Relaxed surfaces of ZnTiO3 (R-3)

Miller indices refer to the conventional cell with roughly a = 5.1 Å, c = 13.9 Å. A slab's termination, or an adsorbate's site, needn't be the most stable one. Unless it was free, the lattice is the bulk crystal's, which may come from another functional.

A (0001) slab with H2O added as an adsorbate (2 H, 13 O, 4 Ti and 4 Zn atoms), relaxed in r2SCAN+U with the first 6 atoms held:
23
Lattice="5.0793 0 0 -2.5396 4.3988 0 0 0 23.1834" pbc="T T F"
Zn -0.001 0.004 6.701
O 1.854 0.051 6.928
O 4.111 1.585 6.939
O 1.654 2.773 6.936
Ti -0.001 2.939 7.767
Ti 2.538 1.467 8.227
O 0.858 1.608 9.097
O -1.577 2.851 9.111
O 0.713 4.34 9.118
Zn 0.004 0.006 9.971
Zn -0.026 2.927 10.715
O 1.5 0.076 11.57
O 4.206 1.284 11.555
O 1.79 2.914 11.566
Ti 2.59 1.378 12.457
Ti 2.475 4.234 12.856
O 3.362 0.026 13.62
O 3.21 2.784 13.683
O 0.875 1.257 14.001
Zn -0.09 2.9 14.574
H 1.261 0.727 14.825
O -0.795 4.099 15.863
H 2.404 0.097 16.437

A (0001) slab with H2O added as an adsorbate (2 H, 13 O, 4 Ti and 4 Zn atoms), relaxed in r2SCAN+U with the first 6 atoms held:
23
Lattice="5.0793 0 0 -2.5396 4.3988 0 0 0 23.1834" pbc="T T F"
Zn -0.001 0.004 6.701
O 1.854 0.051 6.928
O 4.111 1.585 6.939
O 1.654 2.773 6.936
Ti -0.001 2.939 7.767
Ti 2.538 1.467 8.227
O 0.857 1.607 9.103
O -1.578 2.854 9.107
O 0.717 4.34 9.114
Zn 0.001 0.001 9.985
Zn -0.008 2.929 10.699
O 1.543 0.08 11.57
O 4.211 1.309 11.568
O 1.808 2.951 11.57
Ti 2.554 1.438 12.46
Ti 2.53 4.347 12.882
O 3.413 0.099 13.683
O 3.216 2.838 13.724
O 0.941 1.277 13.865
Zn -0.015 2.879 14.246
H 1.54 0.341 15.307
O -0.595 4.083 15.933
H 2.745 0.131 16.229

A (0001) slab with NH3 added as an adsorbate (3 H, 1 N, 12 O, 4 Ti and 4 Zn atoms), relaxed in r2SCAN+U with the first 6 atoms held:
24
Lattice="5.0793 0 0 -2.5396 4.3988 0 0 0 23.1834" pbc="T T F"
Zn -0.001 0.004 6.701
O 1.854 0.051 6.928
O 4.111 1.585 6.939
O 1.654 2.773 6.936
Ti -0.001 2.939 7.767
Ti 2.538 1.467 8.227
O 0.857 1.606 9.101
O -1.577 2.854 9.109
O 0.716 4.341 9.115
Zn -0.002 0.004 9.989
Zn -0.019 2.938 10.696
O 1.536 0.091 11.57
O 4.197 1.324 11.57
O 1.799 2.97 11.567
Ti 2.537 1.453 12.458
Ti 2.516 4.367 12.885
O 3.404 0.126 13.701
O 3.196 2.859 13.736
O 0.934 1.299 13.838
Zn -0.018 2.888 14.238
H 1.614 0.31 15.43
N -0.529 3.948 16.003
H -1.249 3.59 16.616
H 0.229 4.334 16.551

A (0001) slab (12 O, 4 Ti and 4 Zn atoms), relaxed in r2SCAN+U with the first 6 atoms held:
20
Lattice="5.0793 0 0 -2.5396 4.3988 0 0 0 23.1834" pbc="T T F"
Zn -0.001 0.004 6.701
O 1.854 0.051 6.928
O 4.111 1.585 6.939
O 1.654 2.773 6.936
Ti -0.001 2.939 7.767
Ti 2.538 1.467 8.227
O 0.858 1.607 9.109
O -1.579 2.856 9.106
O 0.719 4.341 9.112
Zn 0 0.001 10.006
Zn -0.001 2.932 10.677
O 1.578 0.077 11.578
O 4.22 1.326 11.575
O 1.819 2.99 11.573
Ti 2.54 1.466 12.456
Ti 2.539 4.394 12.917
O 3.424 0.161 13.749
O 0.967 1.35 13.745
O 3.226 2.884 13.754
Zn 0.001 2.931 13.988
